Relaxed structures: amorphous Zr67Cu28Ti5

A learned potential made each cell by melting and quenching, and DFT then relaxed it at 0 K.

A cell of the glass, with its volume free (28 Cu, 5 Ti and 67 Zr atoms), relaxed in r2SCAN:
100
Lattice="12.532 0 0 0 12.532 0 0 0 12.532" pbc="T T T"
Cu 8.018 7.526 0.12
Zr 9.702 9.774 0.214
Zr 6.434 0.251 0.323
Zr 9.829 0.42 0.261
Zr 10.789 6.767 0.398
Zr 6.429 9.792 0.434
Zr 0.153 11.226 0.412
Zr 3.639 5.495 0.681
Cu 0.233 8.68 0.821
Cu 2.201 0.354 0.917
Zr 8.366 5.219 1.439
Zr 2.969 8.434 1.504
Zr 11.075 3.42 1.574
Zr 4.523 2.307 1.743
Zr 1.567 2.997 1.923
Cu 5.877 4.685 1.991
Zr 0.967 6.182 1.997
Zr 4.186 11.252 1.983
Cu 12.433 0.789 2.116
Zr 7.782 2.187 2.148
Zr 5.869 7.451 2.142
Cu 10.875 11.212 2.335
Zr 8.233 11.566 2.46
Ti 8.456 8.298 2.682
Cu 10.17 1.189 3.009
Zr 11.241 8.586 3.063
Zr 10.903 5.694 3.402
Zr 1.21 10.219 3.404
Zr 2.443 0.538 3.614
Zr 3.867 5.98 3.824
Zr 5.825 0.62 3.869
Cu 7.671 5.896 3.873
Zr 6.542 10.193 4.238
Zr 12.296 2.765 4.351
Zr 6.248 3.606 4.414
Cu 1.098 5.036 4.35
Zr 3.897 9.095 4.359
Zr 3.104 3.242 4.637
Zr 11.66 12.208 4.616
Zr 9.375 3.688 4.766
Ti 9.419 10.257 4.823
Ti 1.108 7.614 4.887
Zr 8.626 0.576 5.251
Zr 9.405 7.478 5.49
Cu 3.987 11.663 5.466
Zr 6.304 7.529 5.556
Ti 11.817 9.362 5.851
Cu 7.69 5.12 6.301
Zr 1.345 0.603 6.394
Zr 11.652 5.551 6.384
Zr 1.931 10.076 6.519
Zr 4.706 1.722 6.551
Cu 3.481 7.58 6.597
Cu 1.039 3.246 6.675
Zr 4.938 4.874 6.707
Ti 2.221 5.499 6.653
Zr 10.986 2.141 6.95
Cu 4.947 9.656 6.881
Zr 6.351 11.985 7.085
Zr 10.753 11.743 7.332
Zr 7.749 2.6 7.451
Zr 7.949 9.712 7.483
Cu 9.677 4.5 8.005
Zr 0.82 7.549 8.003
Cu 5.432 7.317 8.077
Zr 8.29 6.803 8.162
Cu 8.646 0.313 8.41
Zr 10.592 9.052 8.455
Zr 3.173 3.153 8.584
Zr 3.426 12.166 8.576
Zr 0.382 4.322 9.001
Zr 0.653 1.248 9.111
Zr 3.423 8.917 9.185
Zr 0.753 10.432 9.222
Cu 5.684 10.485 9.184
Zr 6.263 4.774 9.297
Zr 5.702 1.31 9.554
Zr 3.371 5.962 9.649
Zr 11.118 6.485 9.714
Zr 10.318 2.475 9.806
Zr 6.512 8.023 10.325
Zr 7.871 11.2 10.445
Zr 10.909 11.849 10.362
Cu 9.158 8.351 10.55
Cu 8.154 1.31 10.7
Zr 8.702 5.383 10.813
Cu 11.697 8.997 11.042
Cu 1.7 12.124 11.021
Cu 4.336 3.996 11.097
Zr 3.237 1.717 11.408
Zr 1.291 7.213 11.367
Zr 4.263 11.221 11.379
Cu 11.305 4.455 11.521
Cu 2.088 9.71 11.71
Zr 1.398 4.274 11.772
Cu 4.214 7.974 11.761
Zr 12.474 1.697 11.935
Zr 6.662 3.222 11.975
Cu 6.078 5.919 12.04
Cu 9.316 3.075 12.255

A cell of the glass, with its volume free (28 Cu, 5 Ti and 67 Zr atoms), relaxed in r2SCAN:
100
Lattice="12.537 0 0 0 12.537 0 0 0 12.537" pbc="T T T"
Zr 10.252 4.021 0.117
Zr 10.947 0.89 0.446
Zr 5.672 10.95 0.374
Zr 12.42 8.755 0.638
Zr 9.2 10.678 0.556
Cu 8.178 0.483 0.701
Zr 1.129 5.536 0.923
Zr 6.442 3.598 1.145
Cu 10.991 6.196 1.274
Zr 1.359 0.306 1.711
Cu 8.421 5.826 1.738
Zr 6.103 7.323 1.775
Cu 2.289 3.25 1.934
Cu 11.652 11.036 1.87
Zr 4.315 1.076 2.033
Zr 2.801 7.771 2.06
Zr 12.125 3.141 2.337
Zr 9.576 8.324 2.396
Cu 7.208 9.699 2.384
Zr 8.923 2.376 2.454
Ti 4.119 4.977 2.496
Cu 1.401 10.104 2.628
Zr 6.675 12.401 2.793
Zr 4.077 10.451 2.962
Zr 12.337 7.022 3.309
Zr 9.439 11.753 3.387
Ti 11.91 0.59 3.546
Cu 6.636 4.941 3.508
Cu 6.181 2.385 3.737
Zr 9.973 5.041 3.735
Zr 1.943 5.261 4.182
Zr 1.963 2.098 4.329
Zr 11.945 9.812 4.305
Zr 7.815 7.101 4.545
Zr 4.782 7.256 4.521
Cu 1.9 8.366 4.63
Cu 10.052 2.008 4.736
Zr 4.507 0.223 4.962
Zr 6.566 10.04 4.977
Cu 10.397 7.626 5.09
Zr 4.536 3.975 5.163
Cu 9.295 9.803 5.194
Zr 1.482 11.678 5.29
Zr 7.931 3.672 5.521
Zr 12.033 3.565 5.632
Zr 7.71 0.621 5.68
Zr 3.697 9.823 5.971
Zr 11 12.292 6.099
Zr 0.185 6.671 6.305
Cu 2.899 1.436 6.724
Ti 2.094 4.035 6.895
Zr 9.727 5.605 6.911
Cu 8.28 8.305 6.922
Zr 6.344 5.909 6.978
Zr 3.263 6.707 7.043
Cu 1.177 9.262 7.038
Zr 10.999 9.209 7.334
Zr 5.403 2.243 7.403
Ti 5.574 8.524 7.51
Zr 8.702 11.011 7.649
Zr 5.725 11.715 7.646
Zr 9.981 2.333 7.661
Zr 0.332 1.553 7.913
Cu 0.051 11.343 8.076
Cu 4.406 4.521 8.236
Zr 2.657 11.667 8.27
Zr 7.686 3.977 8.639
Zr 12.242 4.464 8.637
Ti 7.639 1.042 8.724
Cu 11.106 7.074 8.736
Cu 1.035 7.076 8.787
Cu 2.964 8.659 8.751
Cu 7.235 9.356 9.124
Zr 8.41 6.986 9.292
Zr 2.749 2.287 9.361
Zr 10.648 12.263 9.754
Cu 9.915 4.636 9.937
Zr 5.297 6.699 9.899
Zr 0.584 9.471 9.947
Zr 2.39 5.133 10.044
Zr 4.686 9.99 10.11
Cu 10.99 2.344 10.214
Zr 4.655 0.343 10.427
Zr 5.547 3.452 10.547
Zr 10.071 9.366 10.47
Zr 7.648 11.654 10.684
Zr 1.174 0.177 10.791
Zr 11.779 6.534 11.126
Zr 8.456 2.257 11.215
Zr 2.287 7.691 11.442
Zr 0.457 3.054 11.615
Zr 7.667 5.476 11.732
Zr 7.241 8.636 11.702
Cu 11.957 11.097 11.956
Zr 3.254 2.325 12.301
Cu 9.527 7.49 12.385
Cu 6.047 1.193 12.454
Zr 4.151 5.468 12.501
Cu 4.581 8.521 12.501
Zr 2.585 10.612 12.466

A cell of the glass, with its volume free (28 Cu, 5 Ti and 67 Zr atoms), relaxed in r2SCAN:
100
Lattice="12.5312 0 0 0 12.5312 0 0 0 12.5312" pbc="T T T"
Cu 11.751 3.674 0.029
Cu 11.404 9.341 0.142
Cu 3.997 11.619 0.111
Zr 6.833 10.828 0.262
Zr 9.289 4.751 0.443
Ti 5.443 1.135 0.617
Cu 6.187 5.453 0.553
Zr 3.537 6.748 0.648
Zr 0.072 6.767 0.646
Zr 9.857 11.586 0.743
Zr 4.056 3.449 0.825
Zr 0.485 11.848 1.266
Zr 8.937 8.913 1.477
Cu 3.137 0.487 1.895
Zr 10.044 2.077 1.872
Zr 1.084 2.255 1.877
Cu 7.754 0.504 1.997
Cu 7.85 6.505 1.967
Zr 6.934 3.066 2.215
Zr 5.764 8.559 2.227
Zr 3.134 10.297 2.425
Cu 5.336 11.88 2.402
Cu 10.361 6.902 2.526
Cu 1.985 7.855 2.492
Zr 11.752 4.588 2.572
Zr 12.318 9.422 2.776
Zr 2.254 4.855 2.948
Zr 5.577 5.518 3.207
Zr 7.632 10.974 3.571
Zr 10.941 11.933 3.641
Zr 4.121 2.216 3.668
Zr 8.885 4.615 3.733
Cu 7.689 7.955 3.94
Cu 9.797 9.409 4.049
Cu 6.429 0.954 4.097
Zr 1.615 12.254 4.206
Zr 12.087 2.077 4.479
Zr 0.306 6.958 4.477
Zr 3.616 7.223 4.544
Zr 9.106 1.682 4.728
Cu 5.557 9.078 4.824
Zr 4.647 11.519 5.036
Cu 11.142 4.572 5.331
Zr 9.765 6.976 5.321
Zr 2.09 9.566 5.319
Zr 6.787 3.361 5.638
Zr 4.044 4.617 5.816
Ti 1.125 4.707 5.763
Cu 9.537 11.463 5.879
Zr 1.98 2.107 6.088
Zr 6.608 6.611 6.116
Zr 11.704 9.257 6.078
Ti 7.145 0.049 6.341
Zr 7.763 9.45 6.358
Zr 12.337 12.225 6.652
Zr 4.56 1.597 6.825
Cu 2.727 11.858 7.051
Zr 9.265 4.314 7.236
Zr 2.169 7.157 7.275
Zr 4.597 9.529 7.44
Zr 11.869 6.36 7.537
Zr 11.996 2.991 7.584
Zr 9.544 0.968 7.767
Cu 4.593 6.46 7.923
Cu 5.053 3.949 8.185
Zr 9.2 7.558 8.22
Cu 5.046 12.196 8.341
Cu 6.97 5.231 8.368
Zr 1.31 9.857 8.421
Zr 10.401 10.414 8.35
Zr 2.182 4.144 8.51
Zr 6.973 2.096 8.745
Ti 1.62 0.894 8.842
Zr 7.403 11.25 8.907
Ti 6.499 8.058 8.954
Cu 11.656 0.788 9.259
Zr 3.698 8.347 10.04
Zr 4.07 2.237 10.102
Zr 9.699 3.039 10.11
Zr 11.792 8.234 10.124
Zr 3.247 11.406 10.131
Cu 0.31 2.801 10.243
Cu 9.683 12.215 10.28
Zr 11.48 5.247 10.401
Zr 4.663 5.47 10.44
Zr 8.378 5.855 10.425
Cu 5.693 10.11 10.446
Zr 1.613 6.611 10.504
Zr 12.377 11.183 10.698
Cu 5.715 0.167 10.755
Zr 9.013 9.488 10.903
Zr 6.614 3.471 11.469
Zr 8.166 1.07 11.835
Zr 2.086 1.084 11.874
Zr 11.481 1.196 11.916
Zr 1.828 4.264 11.989
Zr 6.656 7.76 11.963
Cu 10.013 7.237 12.171
Zr 1.673 9.339 12.308
Cu 4.445 9.302 12.505

A cell of the glass, with its volume free (28 Cu, 5 Ti and 67 Zr atoms), relaxed in r2SCAN:
100
Lattice="12.5568 0 0 0 12.5568 0 0 0 12.5568" pbc="T T T"
Zr 4.691 7.983 0.014
Cu 12.17 10.612 0.062
Zr 10.859 2.056 0.179
Zr 7.986 4.053 0.158
Zr 12.217 7.671 0.176
Zr 5.692 1.832 0.313
Zr 1.574 5.187 0.252
Zr 5.041 11.347 0.29
Cu 3.094 0.778 0.535
Zr 4.674 4.768 0.601
Zr 9.623 9.864 0.7
Cu 1.064 2.572 0.83
Zr 11.16 4.781 1.187
Zr 6.838 6.592 1.425
Zr 7.894 12.277 1.355
Zr 2.343 7.848 2
Zr 11.095 12.293 2.056
Zr 9.72 7.356 2.215
Cu 3.792 10.067 2.211
Zr 6.654 9.502 2.331
Zr 3.267 2.728 2.403
Zr 1.94 12.095 2.483
Zr 9.195 2.346 2.599
Cu 8.776 4.974 2.597
Cu 12.453 6.827 2.69
Zr 12.421 9.779 2.731
Zr 5.104 0.36 2.948
Zr 6.281 3.491 3.009
Zr 12.314 2.318 3.113
Zr 1.448 4.922 3.44
Zr 9.423 10.043 3.538
Zr 4.344 5.711 3.58
Cu 4.749 8.234 3.578
Cu 9.439 0.195 4.131
Zr 7.415 6.742 4.283
Cu 0.284 0.12 4.46
Zr 11.241 4.659 4.517
Cu 2.74 0.915 4.571
Zr 7.104 11.65 4.636
Cu 8.535 3.974 4.722
Zr 11.36 7.902 4.843
Zr 4.019 10.539 4.823
Cu 3.91 3.155 4.921
Cu 7.617 1.751 4.953
Cu 1.17 10.209 4.972
Zr 2.026 7.695 5.067
Cu 6.544 9.097 5.18
Ti 11.093 11.152 5.377
Zr 10.713 1.766 5.837
Zr 5.086 0.942 5.898
Zr 1.136 2.758 5.921
Zr 6.2 4.525 6.046
Ti 4.872 7.441 6.229
Zr 9.477 5.763 6.446
Zr 3.032 5.178 6.452
Zr 8.963 9.27 6.533
Zr 1.521 12.218 6.755
Cu 8.636 3.1 6.96
Zr 12.54 6.191 7.041
Zr 8.423 12.417 7.002
Cu 7.238 7.098 7.061
Cu 2.891 9.898 7.097
Zr 12.357 9.406 7.311
Zr 6.003 10.413 7.537
Cu 3.811 11.991 8.009
Zr 3.792 2.483 8.055
Cu 6.461 2.906 8.059
Zr 11.21 3.768 8.163
Zr 2.79 7.583 8.215
Zr 11.258 12.185 8.279
Cu 5.952 0.612 8.442
Ti 4.848 5.349 8.53
Zr 9.681 7.471 8.798
Zr 1.101 1.692 9.016
Zr 8.114 4.985 9.143
Zr 1.814 4.795 9.177
Ti 8.673 10.387 9.197
Zr 8.611 1.775 9.311
Cu 0.217 7.708 9.301
Zr 6.303 7.791 9.359
Zr 1.281 10.75 9.601
Cu 11.224 1.735 10.071
Zr 4.33 9.876 10.149
Zr 3.516 0.241 10.459
Ti 5.943 3.398 10.479
Zr 11.631 5.678 10.505
Zr 11.121 9.394 10.469
Zr 6.752 12.179 10.628
Cu 3.942 5.74 10.775
Cu 9.915 3.729 10.855
Zr 2.149 7.652 11.017
Cu 0.202 3.335 11.162
Zr 9.999 12.044 11.219
Zr 3.064 2.969 11.269
Cu 6.43 5.946 11.264
Zr 9.076 6.88 11.681
Zr 7.233 9.412 11.719
Zr 0.634 0.394 11.832
Cu 8.267 1.616 11.898
Zr 2.202 10.257 12.46

A cell of the glass, with its volume free (28 Cu, 5 Ti and 67 Zr atoms), relaxed in r2SCAN:
100
Lattice="12.5451 0 0 0 12.5451 0 0 0 12.5451" pbc="T T T"
Cu 5.184 4.97 0.34
Zr 11.852 3.757 0.529
Zr 4.481 10.111 0.703
Cu 9.13 4.118 0.773
Cu 10.233 11.28 0.784
Zr 9.641 1.485 0.932
Zr 6.993 8.001 0.869
Zr 7.409 11.385 1.2
Cu 5.034 2.613 1.27
Zr 12.361 0.336 1.539
Cu 4.392 0.115 1.617
Zr 11.805 9.184 1.575
Zr 2.392 2.061 1.736
Zr 9.867 6.558 1.698
Ti 1.978 11 1.905
Cu 9.026 9.387 2.07
Zr 2.405 8.03 2.205
Zr 7.103 4.959 2.335
Cu 5.06 7.158 2.531
Zr 7.1 1.653 2.606
Zr 3.715 4.645 2.602
Zr 0.518 5.561 2.714
Cu 6.11 9.542 2.827
Cu 12.441 2.754 2.982
Ti 9.411 11.871 3.145
Zr 9.691 3.496 3.37
Cu 4.028 10.942 3.486
Zr 12.19 10.917 3.86
Zr 7.812 7.682 4.014
Zr 4.336 1.176 4.078
Zr 1.641 0.276 4.157
Cu 10.543 6.486 4.159
Cu 10.184 9.168 4.181
Ti 0.065 8.049 4.376
Cu 2.111 9.632 4.585
Zr 11.214 1.179 4.705
Zr 6.574 11.383 4.698
Cu 6.947 3.17 4.787
Zr 1.865 3.343 4.766
Zr 5.632 5.643 4.765
Zr 2.484 6.455 4.8
Cu 8.305 0.961 4.944
Zr 4.804 8.72 4.982
Zr 11.653 4.404 5.443
Cu 4.378 3.464 5.626
Zr 8.588 5.181 5.748
Cu 7.862 9.445 6.015
Zr 9.755 11.274 5.951
Zr 3.527 11.307 6.443
Cu 0.321 12.361 6.435
Zr 5.858 1.362 6.5
Zr 10.183 7.795 6.529
Zr 12.511 9.792 6.877
Zr 2.601 1.536 6.952
Zr 9.127 2.4 7.011
Zr 0.534 6.719 7.046
Cu 6.311 4.123 7.135
Zr 6.78 7.082 7.124
Ti 2.864 8.51 7.118
Zr 3.742 5.554 7.331
Cu 1.276 4.226 7.548
Zr 5.871 9.853 7.738
Zr 12.175 2.14 7.801
Zr 10.813 4.936 8.134
Zr 7.644 12.23 8.179
Cu 4.416 2.986 8.324
Zr 8.98 9.767 8.715
Zr 10.787 12.238 8.659
Cu 9.216 7.071 8.876
Cu 4.615 7.598 8.907
Zr 1.437 11.908 8.973
Zr 4.476 0.107 9.125
Zr 8.05 4.726 9.061
Cu 1.306 9.274 9.079
Zr 6.785 2.122 9.346
Cu 2.755 4.227 9.54
Cu 1.955 1.92 9.573
Zr 11.577 8.015 9.55
Zr 2.124 6.832 9.793
Zr 9.876 2.561 10.144
Zr 5.365 5.218 10.07
Zr 3.842 9.939 10.065
Zr 7.023 7.774 10.166
Zr 0.178 4.352 10.258
Ti 6.812 10.288 11.042
Zr 8.956 12.237 11.043
Zr 12.068 1.072 11.068
Zr 4.168 2.606 11.195
Zr 9.911 5.636 11.229
Zr 12.073 10.775 11.238
Zr 2.523 12.392 11.805
Zr 5.868 0.36 11.855
Cu 1.527 2.568 11.895
Zr 9.483 8.935 11.852
Zr 7.195 3.153 12.004
Zr 1.84 9.168 11.997
Cu 7.451 5.806 12.075
Zr 4.317 7.376 12.062
Zr 2.333 5.124 12.438
Zr 12.399 6.82 12.355

A cell of the glass, with its volume free (28 Cu, 5 Ti and 67 Zr atoms), relaxed in r2SCAN:
100
Lattice="12.5522 0 0 0 12.5522 0 0 0 12.5522" pbc="T T T"
Ti 5.083 10.828 0.091
Zr 6.757 3.549 0.171
Zr 1.518 0.607 0.33
Zr 0.12 3.541 0.382
Zr 3.73 3.379 0.637
Zr 9.456 2.911 0.977
Cu 7.466 10.96 0.994
Cu 10.169 10.591 1.206
Zr 6.365 8.455 1.316
Zr 0.461 9.949 1.45
Zr 11.322 0.573 1.561
Zr 1 6.814 1.594
Zr 3.381 8.848 1.57
Cu 8.681 0.355 1.756
Zr 5.72 0.755 1.848
Zr 10.603 5.657 1.756
Cu 3.219 11.613 1.889
Cu 1.863 4.348 2.228
Zr 8.975 8.291 2.171
Zr 7.444 5.376 2.598
Zr 4.025 6.087 2.713
Cu 5.396 10.688 2.805
Zr 2.953 1.493 3.044
Zr 0.727 12.048 3.33
Ti 0.132 2.621 3.38
Cu 10.824 10.809 3.532
Zr 7.808 2.07 3.641
Zr 5.189 3.393 3.638
Zr 11.445 8.208 3.627
Zr 8.049 11.137 3.602
Cu 4.488 8.618 4.003
Zr 10.002 3.63 4.1
Ti 12.418 5.527 4.098
Zr 1.791 8.105 4.207
Zr 7.13 7.923 4.553
Zr 10.816 0.695 4.74
Zr 2.431 4.168 4.799
Zr 3.197 10.979 4.756
Zr 5.617 0.344 4.861
Ti 9.566 6.275 4.907
Cu 5.813 10.171 5.253
Zr 7.166 4.825 5.61
Zr 1.308 0.975 5.676
Cu 8.293 0.595 5.842
Cu 3.805 1.964 5.791
Zr 4.484 6.667 5.78
Zr 9.542 9.541 5.809
Zr 0.032 10.486 5.939
Zr 12.135 3.591 6.131
Cu 6.458 2.34 6.287
Zr 11.545 7.484 6.646
Zr 1.648 5.969 6.733
Cu 10.263 11.924 6.989
Zr 2.491 8.88 7.119
Zr 7.372 11.19 7.142
Cu 4.641 11.293 7.156
Zr 9.619 2.263 7.384
Zr 4.464 3.974 7.388
Cu 1.853 2.94 7.542
Zr 8.222 7.305 7.45
Ti 5.605 8.818 7.537
Cu 2.132 11.577 7.469
Zr 9.851 5.028 7.725
Cu 5.946 6.134 8.092
Cu 7.231 3.973 8.17
Zr 3.666 0.96 8.311
Zr 12.463 0.492 8.378
Zr 10.911 9.724 8.741
Zr 6.64 1.431 8.819
Cu 8.307 9.514 8.894
Cu 2.378 4.761 9.063
Cu 0.938 10.216 9.05
Zr 3.724 7.098 9.199
Zr 0.527 7.184 9.152
Zr 12.184 3.967 9.306
Zr 9.289 12.431 9.439
Zr 3.683 10.416 9.618
Zr 10.025 7.044 9.981
Cu 7.2 5.436 10.104
Zr 6.41 11.201 10.083
Cu 1.78 12.321 10.239
Zr 8.83 3.163 10.297
Zr 4.941 3.834 10.279
Zr 6.523 8.091 10.326
Zr 1.992 2.557 10.555
Zr 11.55 1.524 11.103
Zr 11.985 11.124 11.288
Zr 4.326 0.744 11.419
Zr 1.449 8.617 11.407
Zr 8.836 9.806 11.542
Cu 10.499 4.646 11.566
Zr 2.381 5.578 11.65
Cu 12.364 6.049 11.576
Cu 4.203 8.64 11.593
Zr 7.306 0.76 11.856
Cu 2.597 10.827 12.148
Cu 9.694 12.41 12.152
Zr 8.301 6.326 12.343
Zr 5.137 6.195 12.371
Zr 11.166 8.132 12.502
